Relaxed point defects in BiInS2 (R-3m)

Each is one defect in a periodic cell, named by the atoms that it adds and removes. Nearby atoms may have rearranged, and its site needn't be the most stable one. Unless it was free, the lattice is the bulk crystal's, which may come from another functional.

One Bi vacancy (Bi11In12S24), relaxed in r2SCAN:
47
Lattice="-8.2299 2.3758 -7.1612 -2.0575 -8.3152 -7.1612 8.2299 4.7516 28.6448" pbc="T T T"
S -6.051 -5.73 -9.053
S -7.988 -2.375 -9.053
Bi -8.235 -4.754 -7.256
Bi -4.077 -4.817 -7.161
Bi -6.21 -1.123 -7.161
S -6.161 -3.557 -5.436
In -2.163 -6.018 -3.681
In -6.294 1.136 -3.681
In -4.196 -2.423 -3.592
S -2.328 -1.344 -2.042
S -4.232 -4.658 -1.81
S -6.15 -1.336 -1.81
Bi -2.057 -3.53 -0.234
Bi -4.085 -0.016 -0.234
S -3.964 -2.289 1.287
S -0.076 -2.547 1.521
S -2.243 1.208 1.521
In -1.998 -1.153 3.198
In -0.105 -4.808 3.376
In -4.216 2.313 3.376
S -0.09 -0.052 5.634
S -2.126 -3.595 5.816
S -4.176 -0.044 5.816
Bi -0.009 -2.359 7.161
Bi -2.048 1.172 7.161
S 2.119 -1.144 8.506
S 0.068 2.407 8.506
S -1.968 -1.136 8.688
In 2.159 -3.501 10.946
In -1.952 3.62 10.946
In -0.06 -0.034 11.124
S 0.186 -2.396 12.801
S -1.982 1.359 12.801
S 1.907 1.101 13.036
Bi 4.115 2.376 14.322
Bi 2.028 -1.172 14.557
Bi -0.001 2.342 14.557
S 4.093 0.148 16.133
S 2.174 3.471 16.133
S 0.27 0.156 16.365
In 2.139 1.235 17.915
In 4.236 -2.324 18.004
In 0.106 4.831 18.004
S 4.104 2.369 19.759
Bi 6.177 3.567 21.579
S 5.931 1.188 23.375
S 3.994 4.542 23.375
